Relaxed structures from a DFT study of these cases:
- F on Cu's site in Cu (Fm-3m)
- interstitial F in Cu (Fm-3m)

They can include metastable forms and reference structures, such as a clean host or a free molecule. Learned potentials proposed many of the starting structures, and made any amorphous part.

A periodic cell (216 Cu and 1 F atoms), relaxed in r2SCAN:
217
Lattice="0 10.7276 10.7276 10.7276 0 10.7276 10.7276 10.7276 0" pbc="T T T"
F 1.788 1.788 1.788
Cu 5.402 3.618 1.788
Cu 3.618 5.402 1.788
Cu 7.161 5.373 1.788
Cu 8.931 7.143 1.788
Cu 5.373 7.161 1.788
Cu 7.143 8.931 1.788
Cu 10.686 8.902 1.788
Cu 8.902 10.686 1.788
Cu 5.402 1.788 3.618
Cu 3.591 3.591 3.591
Cu 7.162 3.581 3.581
Cu 1.788 5.402 3.618
Cu 5.375 5.375 3.587
Cu 8.941 5.363 3.578
Cu 10.722 7.141 3.581
Cu 3.581 7.162 3.581
Cu 7.152 7.152 3.58
Cu 5.363 8.941 3.578
Cu 8.928 8.928 3.587
Cu 12.516 8.902 3.618
Cu 7.141 10.722 3.581
Cu 10.713 10.713 3.591
Cu 8.902 12.516 3.618
Cu 12.516 12.516 3.845
Cu 3.618 1.788 5.402
Cu 7.161 1.788 5.373
Cu 1.788 3.618 5.402
Cu 5.375 3.587 5.375
Cu 8.941 3.578 5.363
Cu 3.587 5.375 5.375
Cu 7.155 5.367 5.367
Cu 10.726 5.363 5.363
Cu 8.936 7.148 5.367
Cu 12.516 7.143 5.373
Cu 1.788 7.161 5.373
Cu 5.367 7.155 5.367
Cu 3.578 8.941 5.363
Cu 7.148 8.936 5.367
Cu 10.717 8.928 5.375
Cu 5.363 10.726 5.363
Cu 8.928 10.717 5.375
Cu 12.516 10.686 5.402
Cu 7.143 12.516 5.373
Cu 10.686 12.516 5.402
Cu 8.931 1.788 7.143
Cu 10.722 3.581 7.141
Cu 8.936 5.367 7.148
Cu 12.516 5.373 7.143
Cu 1.788 8.931 7.143
Cu 5.367 8.936 7.148
Cu 3.581 10.722 7.141
Cu 5.373 12.516 7.143
Cu 5.373 1.788 7.161
Cu 3.581 3.581 7.162
Cu 7.152 3.58 7.152
Cu 1.788 5.373 7.161
Cu 5.367 5.367 7.155
Cu 3.58 7.152 7.152
Cu 7.152 7.152 7.152
Cu 10.723 7.152 7.152
Cu 8.936 8.936 7.155
Cu 12.516 8.931 7.161
Cu 7.152 10.723 7.152
Cu 10.722 10.722 7.162
Cu 14.309 10.722 7.162
Cu 8.931 12.516 7.161
Cu 12.516 12.516 7.152
Cu 10.722 14.309 7.162
Cu 7.143 1.788 8.931
Cu 10.686 1.788 8.902
Cu 5.363 3.578 8.941
Cu 8.928 3.587 8.928
Cu 12.516 3.618 8.902
Cu 3.578 5.363 8.941
Cu 7.148 5.367 8.936
Cu 10.717 5.375 8.928
Cu 1.788 7.143 8.931
Cu 5.367 7.148 8.936
Cu 8.936 7.155 8.936
Cu 12.516 7.161 8.931
Cu 3.587 8.928 8.928
Cu 7.155 8.936 8.936
Cu 10.726 8.941 8.941
Cu 14.305 8.941 8.941
Cu 1.788 10.686 8.902
Cu 5.375 10.717 8.928
Cu 8.941 10.726 8.941
Cu 12.516 10.728 8.94
Cu 16.09 10.726 8.941
Cu 3.618 12.516 8.902
Cu 7.161 12.516 8.931
Cu 10.728 12.516 8.94
Cu 14.303 12.516 8.94
Cu 8.941 14.305 8.941
Cu 12.516 14.303 8.94
Cu 10.726 16.09 8.941
Cu 8.902 1.788 10.686
Cu 7.141 3.581 10.722
Cu 10.713 3.591 10.713
Cu 5.363 5.363 10.726
Cu 8.928 5.375 10.717
Cu 12.516 5.402 10.686
Cu 3.581 7.141 10.722
Cu 7.152 7.152 10.723
Cu 10.722 7.162 10.722
Cu 14.309 7.162 10.722
Cu 1.788 8.902 10.686
Cu 5.375 8.928 10.717
Cu 8.941 8.941 10.726
Cu 12.516 8.94 10.728
Cu 16.09 8.941 10.726
Cu 3.591 10.713 10.713
Cu 7.162 10.722 10.722
Cu 10.728 10.728 10.728
Cu 14.303 10.728 10.728
Cu 17.869 10.722 10.722
Cu 5.402 12.516 10.686
Cu 8.94 12.516 10.728
Cu 12.516 12.516 10.728
Cu 16.091 12.516 10.728
Cu 7.162 14.309 10.722
Cu 10.728 14.303 10.728
Cu 14.303 14.303 10.728
Cu 8.941 16.09 10.726
Cu 12.516 16.091 10.728
Cu 10.722 17.869 10.722
Cu 8.902 3.618 12.516
Cu 12.516 3.845 12.516
Cu 7.143 5.373 12.516
Cu 10.686 5.402 12.516
Cu 5.373 7.143 12.516
Cu 8.931 7.161 12.516
Cu 12.516 7.152 12.516
Cu 3.618 8.902 12.516
Cu 7.161 8.931 12.516
Cu 10.728 8.94 12.516
Cu 14.303 8.94 12.516
Cu 5.402 10.686 12.516
Cu 8.94 10.728 12.516
Cu 12.516 10.728 12.516
Cu 16.091 10.728 12.516
Cu 3.845 12.516 12.516
Cu 7.152 12.516 12.516
Cu 10.728 12.516 12.516
Cu 14.303 12.516 12.516
Cu 17.879 12.516 12.516
Cu 21.186 12.516 12.516
Cu 8.94 14.303 12.516
Cu 12.516 14.303 12.516
Cu 16.091 14.303 12.516
Cu 10.728 16.091 12.516
Cu 14.303 16.091 12.516
Cu 12.516 17.879 12.516
Cu 12.516 21.186 12.516
Cu 10.722 7.162 14.309
Cu 8.941 8.941 14.305
Cu 12.516 8.94 14.303
Cu 7.162 10.722 14.309
Cu 10.728 10.728 14.303
Cu 14.303 10.728 14.303
Cu 8.94 12.516 14.303
Cu 12.516 12.516 14.303
Cu 16.091 12.516 14.303
Cu 10.728 14.303 14.303
Cu 14.303 14.303 14.303
Cu 17.869 14.309 14.309
Cu 21.44 14.318 14.318
Cu 12.516 16.091 14.303
Cu 16.09 16.09 14.305
Cu 19.656 16.103 14.314
Cu 14.309 17.869 14.309
Cu 17.879 17.879 14.308
Cu 16.103 19.656 14.314
Cu 14.318 21.44 14.318
Cu 10.726 8.941 16.09
Cu 8.941 10.726 16.09
Cu 12.516 10.728 16.091
Cu 10.728 12.516 16.091
Cu 14.303 12.516 16.091
Cu 12.516 14.303 16.091
Cu 16.09 14.305 16.09
Cu 19.656 14.314 16.103
Cu 14.305 16.09 16.09
Cu 17.876 16.095 16.095
Cu 21.445 16.103 16.103
Cu 16.095 17.876 16.095
Cu 19.664 17.883 16.095
Cu 14.314 19.656 16.103
Cu 17.883 19.664 16.095
Cu 16.103 21.445 16.103
Cu 10.722 10.722 17.869
Cu 12.516 12.516 17.879
Cu 14.309 14.309 17.869
Cu 17.879 14.308 17.879
Cu 16.095 16.095 17.876
Cu 19.664 16.095 17.883
Cu 14.308 17.879 17.879
Cu 17.879 17.879 17.879
Cu 21.451 17.879 17.879
Cu 16.095 19.664 17.883
Cu 19.664 19.664 17.876
Cu 17.879 21.451 17.879
Cu 16.103 14.314 19.656
Cu 14.314 16.103 19.656
Cu 17.883 16.095 19.664
Cu 16.095 17.883 19.664
Cu 19.664 17.876 19.664
Cu 17.876 19.664 19.664
Cu 21.445 19.656 19.656
Cu 19.656 21.445 19.656
Cu 12.516 12.516 21.186
Cu 14.318 14.318 21.44
Cu 16.103 16.103 21.445
Cu 19.656 19.656 21.445
Cu 21.44 21.44 21.44
Cu 17.879 17.879 21.451

A periodic cell (216 Cu and 1 F atoms), relaxed in r2SCAN:
217
Lattice="0 10.7276 10.7276 10.7276 0 10.7276 10.7276 10.7276 0" pbc="T T T"
Cu 5.382 5.382 0.001
Cu 7.133 7.133 0.001
F 0.894 0.894 0.894
Cu 5.38 3.586 1.798
Cu 3.586 5.38 1.798
Cu 7.154 5.362 1.794
Cu 8.93 7.135 1.798
Cu 5.362 7.154 1.794
Cu 7.135 8.93 1.798
Cu 5.38 1.798 3.586
Cu 3.578 3.578 3.578
Cu 7.157 3.578 3.578
Cu 1.798 5.38 3.586
Cu 5.366 5.366 3.581
Cu 8.938 5.359 3.578
Cu 7.15 7.15 3.581
Cu 10.718 7.135 3.586
Cu 3.578 7.157 3.578
Cu 5.359 8.938 3.578
Cu 8.937 8.937 3.578
Cu 7.135 10.718 3.586
Cu 10.717 10.717 3.605
Cu 12.526 12.526 3.605
Cu 5.382 0.001 5.382
Cu 3.586 1.798 5.38
Cu 7.154 1.794 5.362
Cu 1.798 3.586 5.38
Cu 5.366 3.581 5.366
Cu 8.938 3.578 5.359
Cu 0.001 5.382 5.382
Cu 3.581 5.366 5.366
Cu 7.151 5.364 5.364
Cu 10.721 5.362 5.362
Cu 8.934 7.15 5.366
Cu 12.515 7.133 5.382
Cu 1.794 7.154 5.362
Cu 5.364 7.151 5.364
Cu 3.578 8.938 5.359
Cu 7.15 8.934 5.366
Cu 10.718 8.93 5.38
Cu 5.362 10.721 5.362
Cu 8.93 10.718 5.38
Cu 12.52 10.724 5.363
Cu 7.133 12.515 5.382
Cu 10.724 12.52 5.363
Cu 7.133 0.001 7.133
Cu 8.93 1.798 7.135
Cu 7.15 3.581 7.15
Cu 10.718 3.586 7.135
Cu 8.934 5.366 7.15
Cu 12.515 5.382 7.133
Cu 0.001 7.133 7.133
Cu 3.581 7.15 7.15
Cu 1.798 8.93 7.135
Cu 5.366 8.934 7.15
Cu 3.586 10.718 7.135
Cu 5.382 12.515 7.133
Cu 5.362 1.794 7.154
Cu 3.578 3.578 7.157
Cu 1.794 5.362 7.154
Cu 5.364 5.364 7.151
Cu 7.151 7.151 7.151
Cu 10.721 7.154 7.154
Cu 14.307 7.153 7.153
Cu 8.938 8.938 7.157
Cu 12.515 8.939 7.153
Cu 16.09 8.936 7.153
Cu 7.154 10.721 7.154
Cu 10.728 10.728 7.151
Cu 14.304 10.728 7.153
Cu 8.939 12.515 7.153
Cu 12.515 12.515 7.151
Cu 7.153 14.307 7.153
Cu 10.728 14.304 7.153
Cu 8.936 16.09 7.153
Cu 7.135 1.798 8.93
Cu 5.359 3.578 8.938
Cu 8.937 3.578 8.937
Cu 3.578 5.359 8.938
Cu 7.15 5.366 8.934
Cu 10.718 5.38 8.93
Cu 1.798 7.135 8.93
Cu 5.366 7.15 8.934
Cu 8.938 7.157 8.938
Cu 12.515 7.153 8.939
Cu 16.09 7.153 8.936
Cu 3.578 8.937 8.937
Cu 7.157 8.938 8.938
Cu 10.729 8.941 8.941
Cu 14.303 8.94 8.94
Cu 5.38 10.718 8.93
Cu 8.941 10.729 8.941
Cu 12.515 10.728 8.94
Cu 16.091 10.728 8.939
Cu 7.153 12.515 8.939
Cu 10.728 12.515 8.94
Cu 14.302 12.514 8.941
Cu 8.94 14.303 8.94
Cu 12.514 14.302 8.941
Cu 7.153 16.09 8.936
Cu 10.728 16.091 8.939
Cu 7.135 3.586 10.718
Cu 10.717 3.605 10.717
Cu 5.362 5.362 10.721
Cu 8.93 5.38 10.718
Cu 12.52 5.363 10.724
Cu 3.586 7.135 10.718
Cu 7.154 7.154 10.721
Cu 10.728 7.151 10.728
Cu 14.304 7.153 10.728
Cu 5.38 8.93 10.718
Cu 8.941 8.941 10.729
Cu 12.515 8.94 10.728
Cu 16.091 8.939 10.728
Cu 3.605 10.717 10.717
Cu 7.151 10.728 10.728
Cu 10.728 10.728 10.728
Cu 14.303 10.728 10.728
Cu 17.88 10.724 10.724
Cu 5.363 12.52 10.724
Cu 8.94 12.515 10.728
Cu 12.515 12.515 10.728
Cu 16.092 12.515 10.728
Cu 19.638 12.526 10.717
Cu 7.153 14.304 10.728
Cu 10.728 14.303 10.728
Cu 14.302 14.302 10.729
Cu 8.939 16.091 10.728
Cu 12.515 16.092 10.728
Cu 10.724 17.88 10.724
Cu 12.526 19.638 10.717
Cu 12.526 3.605 12.526
Cu 7.133 5.382 12.515
Cu 10.724 5.363 12.52
Cu 5.382 7.133 12.515
Cu 8.939 7.153 12.515
Cu 12.515 7.151 12.515
Cu 7.153 8.939 12.515
Cu 10.728 8.94 12.515
Cu 14.302 8.941 12.514
Cu 5.363 10.724 12.52
Cu 8.94 10.728 12.515
Cu 12.515 10.728 12.515
Cu 16.092 10.728 12.515
Cu 19.638 10.717 12.526
Cu 3.605 12.526 12.526
Cu 7.151 12.515 12.515
Cu 10.728 12.515 12.515
Cu 14.303 12.515 12.515
Cu 17.88 12.52 12.52
Cu 8.941 14.302 12.514
Cu 12.515 14.303 12.515
Cu 16.091 14.304 12.515
Cu 19.591 14.38 12.518
Cu 10.728 16.092 12.515
Cu 14.304 16.091 12.515
Cu 12.52 17.88 12.52
Cu 10.717 19.638 12.526
Cu 14.38 19.591 12.518
Cu 21.237 12.734 12.734
Cu 12.734 21.237 12.734
Cu 7.153 7.153 14.307
Cu 10.728 7.153 14.304
Cu 8.94 8.94 14.303
Cu 12.514 8.941 14.302
Cu 7.153 10.728 14.304
Cu 10.728 10.728 14.303
Cu 14.302 10.729 14.302
Cu 8.941 12.514 14.302
Cu 12.515 12.515 14.303
Cu 16.091 12.515 14.304
Cu 10.729 14.302 14.302
Cu 14.303 14.303 14.303
Cu 17.859 14.318 14.318
Cu 12.515 16.091 14.304
Cu 16.09 16.09 14.307
Cu 19.653 16.112 14.318
Cu 14.318 17.859 14.318
Cu 16.112 19.653 14.318
Cu 19.591 12.518 14.38
Cu 21.453 14.38 14.38
Cu 12.518 19.591 14.38
Cu 14.38 21.453 14.38
Cu 8.936 7.153 16.09
Cu 7.153 8.936 16.09
Cu 10.728 8.939 16.091
Cu 8.939 10.728 16.091
Cu 12.515 10.728 16.092
Cu 10.728 12.515 16.092
Cu 14.304 12.515 16.091
Cu 12.515 14.304 16.091
Cu 16.09 14.307 16.09
Cu 19.653 14.318 16.112
Cu 14.307 16.09 16.09
Cu 17.875 16.096 16.096
Cu 16.096 17.875 16.096
Cu 14.318 19.653 16.112
Cu 10.724 10.724 17.88
Cu 12.52 12.52 17.88
Cu 14.318 14.318 17.859
Cu 16.096 16.096 17.875
Cu 17.875 17.875 17.875
Cu 19.653 19.653 17.859
Cu 12.526 10.717 19.638
Cu 10.717 12.526 19.638
Cu 14.38 12.518 19.591
Cu 12.518 14.38 19.591
Cu 21.453 19.591 19.591
Cu 19.591 21.453 19.591
Cu 16.112 14.318 19.653
Cu 14.318 16.112 19.653
Cu 19.653 17.859 19.653
Cu 17.859 19.653 19.653
Cu 12.734 12.734 21.237
Cu 21.237 21.237 21.237
Cu 14.38 14.38 21.453
Cu 19.591 19.591 21.453

A periodic cell (215 Cu and 1 F atoms), relaxed in r2SCAN:
216
Lattice="0 10.7276 10.7276 10.7276 0 10.7276 10.7276 10.7276 0" pbc="T T T"
Cu 3.581 3.581 -0.001
Cu 5.362 5.362 0
Cu 7.145 7.145 -0.001
Cu 8.936 8.936 -0.002
F 0.224 0.224 0.224
Cu 5.365 3.576 1.788
Cu 3.576 5.365 1.788
Cu 7.153 5.364 1.787
Cu 5.364 7.153 1.787
Cu 3.581 -0.001 3.581
Cu 5.365 1.788 3.576
Cu -0.001 3.581 3.581
Cu 3.575 3.575 3.575
Cu 7.152 3.576 3.576
Cu 1.788 5.365 3.576
Cu 5.364 5.364 3.575
Cu 8.939 5.363 3.575
Cu 10.727 7.143 3.584
Cu 3.576 7.152 3.576
Cu 7.152 7.152 3.575
Cu 5.363 8.939 3.575
Cu 8.941 8.941 3.576
Cu 12.511 8.937 3.579
Cu 7.143 10.727 3.584
Cu 10.724 10.724 3.582
Cu 8.937 12.511 3.579
Cu 12.514 12.514 3.578
Cu 5.362 0 5.362
Cu 3.576 1.788 5.365
Cu 7.153 1.787 5.364
Cu 1.788 3.576 5.365
Cu 5.364 3.575 5.364
Cu 8.939 3.575 5.363
Cu 0 5.362 5.362
Cu 3.575 5.364 5.364
Cu 7.151 5.363 5.363
Cu 10.727 5.364 5.364
Cu 1.787 7.153 5.364
Cu 5.363 7.151 5.363
Cu 8.938 7.152 5.364
Cu 12.517 7.151 5.365
Cu 3.575 8.939 5.363
Cu 7.152 8.938 5.364
Cu 10.727 8.938 5.37
Cu 14.304 8.938 5.365
Cu 5.364 10.727 5.364
Cu 8.938 10.727 5.37
Cu 12.515 10.727 5.368
Cu 7.151 12.517 5.365
Cu 10.727 12.515 5.368
Cu 8.938 14.304 5.365
Cu 7.145 -0.001 7.145
Cu 10.727 3.584 7.143
Cu -0.001 7.145 7.145
Cu 3.584 10.727 7.143
Cu 5.364 1.787 7.153
Cu 3.576 3.576 7.152
Cu 7.152 3.575 7.152
Cu 1.787 5.364 7.153
Cu 5.363 5.363 7.151
Cu 8.938 5.364 7.152
Cu 12.517 5.365 7.151
Cu 3.575 7.152 7.152
Cu 7.151 7.151 7.151
Cu 10.727 7.152 7.152
Cu 14.305 7.152 7.152
Cu 5.364 8.938 7.152
Cu 8.939 8.939 7.153
Cu 12.516 8.939 7.153
Cu 16.093 8.94 7.154
Cu 7.152 10.727 7.152
Cu 10.727 10.727 7.154
Cu 14.303 10.727 7.153
Cu 5.365 12.517 7.151
Cu 8.939 12.516 7.153
Cu 12.516 12.516 7.152
Cu 7.152 14.305 7.152
Cu 10.727 14.303 7.153
Cu 8.94 16.093 7.154
Cu 8.936 -0.002 8.936
Cu 5.363 3.575 8.939
Cu 8.941 3.576 8.941
Cu 12.511 3.579 8.937
Cu 3.575 5.363 8.939
Cu 7.152 5.364 8.938
Cu 10.727 5.37 8.938
Cu 14.304 5.365 8.938
Cu 5.364 7.152 8.938
Cu 8.939 7.153 8.939
Cu 12.516 7.153 8.939
Cu 16.093 7.154 8.94
Cu -0.002 8.936 8.936
Cu 3.576 8.941 8.941
Cu 7.153 8.939 8.939
Cu 10.728 8.94 8.94
Cu 14.302 8.939 8.939
Cu 17.882 8.943 8.943
Cu 5.37 10.727 8.938
Cu 8.94 10.728 8.94
Cu 12.515 10.728 8.94
Cu 16.088 10.727 8.941
Cu 3.579 12.511 8.937
Cu 7.153 12.516 8.939
Cu 10.728 12.515 8.94
Cu 14.302 12.515 8.939
Cu 17.88 12.511 8.94
Cu 5.365 14.304 8.938
Cu 8.939 14.302 8.939
Cu 12.515 14.302 8.939
Cu 7.154 16.093 8.94
Cu 10.727 16.088 8.941
Cu 8.943 17.882 8.943
Cu 12.511 17.88 8.94
Cu 7.143 3.584 10.727
Cu 10.724 3.582 10.724
Cu 5.364 5.364 10.727
Cu 8.938 5.37 10.727
Cu 12.515 5.368 10.727
Cu 3.584 7.143 10.727
Cu 7.152 7.152 10.727
Cu 10.727 7.154 10.727
Cu 14.303 7.153 10.727
Cu 5.37 8.938 10.727
Cu 8.94 8.94 10.728
Cu 12.515 8.94 10.728
Cu 16.088 8.941 10.727
Cu 3.582 10.724 10.724
Cu 7.154 10.727 10.727
Cu 10.728 10.728 10.728
Cu 14.301 10.728 10.728
Cu 17.887 10.726 10.726
Cu 5.368 12.515 10.727
Cu 8.94 12.515 10.728
Cu 12.515 12.515 10.728
Cu 16.089 12.514 10.727
Cu 19.644 12.529 10.721
Cu 7.153 14.303 10.727
Cu 10.728 14.301 10.728
Cu 14.302 14.302 10.727
Cu 8.941 16.088 10.727
Cu 12.514 16.089 10.727
Cu 10.726 17.887 10.726
Cu 12.529 19.644 10.721
Cu 8.937 3.579 12.511
Cu 12.514 3.578 12.514
Cu 7.151 5.365 12.517
Cu 10.727 5.368 12.515
Cu 5.365 7.151 12.517
Cu 8.939 7.153 12.516
Cu 12.516 7.152 12.516
Cu 3.579 8.937 12.511
Cu 7.153 8.939 12.516
Cu 10.728 8.94 12.515
Cu 14.302 8.939 12.515
Cu 17.88 8.94 12.511
Cu 5.368 10.727 12.515
Cu 8.94 10.728 12.515
Cu 12.515 10.728 12.515
Cu 16.089 10.727 12.514
Cu 19.644 10.721 12.529
Cu 3.578 12.514 12.514
Cu 7.152 12.516 12.516
Cu 10.728 12.515 12.515
Cu 14.303 12.516 12.516
Cu 17.879 12.514 12.514
Cu 21.44 12.55 12.55
Cu 8.939 14.302 12.515
Cu 12.516 14.303 12.516
Cu 16.091 14.303 12.516
Cu 10.727 16.089 12.514
Cu 14.303 16.091 12.516
Cu 8.94 17.88 12.511
Cu 12.514 17.879 12.514
Cu 10.721 19.644 12.529
Cu 12.55 21.44 12.55
Cu 8.938 5.365 14.304
Cu 7.152 7.152 14.305
Cu 10.727 7.153 14.303
Cu 5.365 8.938 14.304
Cu 8.939 8.939 14.302
Cu 12.515 8.939 14.302
Cu 7.153 10.727 14.303
Cu 10.728 10.728 14.301
Cu 14.302 10.727 14.302
Cu 8.939 12.515 14.302
Cu 12.516 12.516 14.303
Cu 16.091 12.516 14.303
Cu 10.727 14.302 14.302
Cu 14.304 14.304 14.304
Cu 17.88 14.303 14.303
Cu 12.516 16.091 14.303
Cu 16.091 16.091 14.304
Cu 14.303 17.88 14.303
Cu 8.94 7.154 16.093
Cu 7.154 8.94 16.093
Cu 10.727 8.941 16.088
Cu 8.941 10.727 16.088
Cu 12.514 10.727 16.089
Cu 10.727 12.514 16.089
Cu 14.303 12.516 16.091
Cu 12.516 14.303 16.091
Cu 16.091 14.304 16.091
Cu 14.304 16.091 16.091
Cu 17.88 16.092 16.092
Cu 16.092 17.88 16.092
Cu 8.943 8.943 17.882
Cu 12.511 8.94 17.88
Cu 10.726 10.726 17.887
Cu 8.94 12.511 17.88
Cu 12.514 12.514 17.879
Cu 14.303 14.303 17.88
Cu 16.092 16.092 17.88
Cu 17.882 17.882 17.882
Cu 12.529 10.721 19.644
Cu 10.721 12.529 19.644
Cu 12.55 12.55 21.44

A periodic cell (215 Cu and 1 F atoms), relaxed in r2SCAN:
216
Lattice="0 10.7276 10.7276 10.7276 0 10.7276 10.7276 10.7276 0" pbc="T T T"
Cu 3.583 3.584 0
Cu 5.365 5.366 0
Cu 7.146 7.146 0
Cu 1.807 0.011 1.807
Cu 5.363 3.575 1.788
Cu 3.574 5.363 1.788
Cu 7.151 5.362 1.789
Cu 5.363 7.152 1.788
Cu 10.728 8.915 1.826
Cu 3.584 0.002 3.584
Cu 5.364 1.789 3.575
Cu 0 3.584 3.583
Cu 3.574 3.575 3.574
Cu 7.151 3.576 3.577
Cu 1.788 5.363 3.574
Cu 5.363 5.364 3.576
Cu 8.938 5.362 3.577
Cu 10.728 7.146 3.582
Cu 3.576 7.151 3.576
Cu 7.152 7.152 3.576
Cu 5.363 8.939 3.576
Cu 8.938 8.943 3.577
Cu 12.517 8.943 3.577
Cu 7.144 10.729 3.584
Cu 10.728 10.732 3.573
Cu 8.943 12.516 3.576
Cu 12.512 12.516 3.576
Cu 5.364 0.001 5.364
Cu 3.575 1.789 5.364
Cu 7.152 1.789 5.364
Cu 1.788 3.575 5.363
Cu 5.364 3.576 5.364
Cu 8.939 3.575 5.364
Cu 0 5.366 5.365
Cu 3.576 5.364 5.363
Cu 7.152 5.364 5.364
Cu 10.728 5.366 5.362
Cu 1.788 7.152 5.363
Cu 5.364 7.152 5.364
Cu 8.939 7.152 5.365
Cu 12.516 7.152 5.365
Cu 3.576 8.939 5.363
Cu 7.152 8.939 5.365
Cu 10.728 8.941 5.367
Cu 14.303 8.939 5.365
Cu 5.364 10.728 5.364
Cu 8.94 10.729 5.368
Cu 12.515 10.729 5.368
Cu 7.152 12.517 5.364
Cu 10.728 12.516 5.369
Cu 8.939 14.303 5.363
Cu 7.144 0.002 7.144
Cu 10.728 3.584 7.145
Cu 0 7.146 7.146
Cu 3.584 10.729 7.144
Cu 5.364 1.789 7.152
Cu 3.577 3.576 7.151
Cu 7.153 3.575 7.153
Cu 1.789 5.362 7.151
Cu 5.364 5.364 7.152
Cu 8.94 5.363 7.153
Cu 12.515 5.363 7.153
Cu 3.576 7.152 7.152
Cu 7.152 7.151 7.152
Cu 10.728 7.153 7.153
Cu 14.303 7.151 7.152
Cu 5.365 8.939 7.152
Cu 8.939 8.94 7.153
Cu 12.516 8.94 7.153
Cu 16.091 8.939 7.152
Cu 7.153 10.728 7.153
Cu 10.728 10.728 7.154
Cu 14.303 10.728 7.153
Cu 5.364 12.517 7.152
Cu 8.939 12.516 7.153
Cu 12.516 12.516 7.153
Cu 7.151 14.304 7.151
Cu 10.728 14.302 7.152
Cu 8.938 16.09 7.151
Cu 8.92 0.011 8.92
Cu 10.728 1.796 8.936
Cu 5.364 3.575 8.939
Cu 8.943 3.574 8.943
Cu 12.512 3.574 8.943
Cu 3.577 5.362 8.938
Cu 7.153 5.363 8.94
Cu 10.728 5.366 8.941
Cu 14.302 5.363 8.94
Cu 5.365 7.152 8.939
Cu 8.939 7.153 8.939
Cu 12.516 7.153 8.939
Cu 16.09 7.152 8.939
Cu 3.577 8.943 8.938
Cu 7.153 8.94 8.939
Cu 10.728 8.94 8.94
Cu 14.303 8.94 8.939
Cu 17.878 8.943 8.938
Cu 5.368 10.729 8.94
Cu 8.94 10.728 8.94
Cu 12.515 10.728 8.94
Cu 16.088 10.729 8.94
Cu 3.576 12.516 8.943
Cu 7.153 12.516 8.939
Cu 10.728 12.515 8.94
Cu 14.302 12.516 8.939
Cu 17.88 12.516 8.943
Cu 5.363 14.303 8.939
Cu 8.939 14.302 8.939
Cu 12.516 14.302 8.939
Cu 7.151 16.09 8.938
Cu 10.728 16.085 8.938
Cu 8.941 17.876 8.941
Cu 12.514 17.876 8.941
Cu 8.936 1.796 10.728
Cu 12.519 1.796 10.728
Cu 7.145 3.584 10.728
Cu 10.728 3.566 10.728
Cu 5.362 5.366 10.728
Cu 8.941 5.366 10.728
Cu 12.514 5.366 10.728
Cu 3.582 7.146 10.728
Cu 7.153 7.153 10.728
Cu 10.728 7.154 10.728
Cu 14.302 7.153 10.728
Cu 1.826 8.915 10.728
Cu 5.367 8.941 10.728
Cu 8.94 8.94 10.728
Cu 12.515 8.94 10.728
Cu 16.088 8.941 10.728
Cu 19.629 8.915 10.728
Cu 3.573 10.732 10.728
Cu 7.154 10.728 10.728
Cu 10.728 10.728 10.728
Cu 14.301 10.728 10.728
Cu 17.882 10.732 10.728
Cu 5.369 12.516 10.728
Cu 8.94 12.515 10.728
Cu 12.515 12.515 10.728
Cu 16.087 12.516 10.728
Cu 7.152 14.302 10.728
Cu 10.728 14.3 10.728
Cu 14.303 14.302 10.728
Cu 8.938 16.085 10.728
Cu 12.518 16.085 10.728
Cu 10.728 17.861 10.728
F 10.728 21.064 10.728
Cu 10.728 1.796 12.519
Cu 8.943 3.574 12.512
Cu 12.512 3.574 12.513
Cu 7.153 5.363 12.515
Cu 10.728 5.366 12.514
Cu 5.365 7.152 12.516
Cu 8.939 7.153 12.516
Cu 12.516 7.153 12.516
Cu 3.577 8.943 12.517
Cu 7.153 8.94 12.516
Cu 10.728 8.94 12.515
Cu 14.303 8.94 12.516
Cu 17.878 8.943 12.517
Cu 5.368 10.729 12.515
Cu 8.94 10.728 12.515
Cu 12.515 10.728 12.515
Cu 16.088 10.729 12.515
Cu 19.648 10.739 12.535
Cu 3.576 12.516 12.512
Cu 7.153 12.516 12.516
Cu 10.728 12.515 12.515
Cu 14.302 12.516 12.516
Cu 17.88 12.516 12.512
Cu 8.939 14.302 12.516
Cu 12.516 14.302 12.516
Cu 16.092 14.303 12.516
Cu 10.728 16.085 12.518
Cu 14.304 16.09 12.517
Cu 8.941 17.876 12.514
Cu 12.514 17.876 12.514
Cu 8.94 5.363 14.302
Cu 7.152 7.151 14.303
Cu 10.728 7.153 14.302
Cu 5.365 8.939 14.303
Cu 8.939 8.94 14.303
Cu 12.516 8.94 14.303
Cu 7.153 10.728 14.303
Cu 10.728 10.728 14.301
Cu 14.303 10.728 14.303
Cu 8.939 12.516 14.302
Cu 12.516 12.516 14.302
Cu 16.091 12.517 14.303
Cu 10.728 14.302 14.303
Cu 14.304 14.304 14.304
Cu 17.881 14.302 14.302
Cu 12.517 16.09 14.304
Cu 16.092 16.091 14.303
Cu 14.303 17.879 14.303
Cu 8.939 7.152 16.09
Cu 7.152 8.939 16.091
Cu 10.728 8.941 16.088
Cu 8.94 10.729 16.088
Cu 12.515 10.729 16.088
Cu 10.728 12.516 16.087
Cu 14.303 12.517 16.091
Cu 12.516 14.303 16.092
Cu 16.091 14.304 16.091
Cu 14.303 16.091 16.092
Cu 17.879 16.091 16.091
Cu 16.091 17.879 16.091
Cu 8.938 8.943 17.878
Cu 12.517 8.943 17.878
Cu 10.728 10.732 17.882
Cu 8.943 12.516 17.88
Cu 12.512 12.516 17.88
Cu 14.302 14.302 17.881
Cu 16.091 16.091 17.879
Cu 17.88 17.879 17.88
Cu 10.728 8.915 19.629
Cu 12.535 10.739 19.648
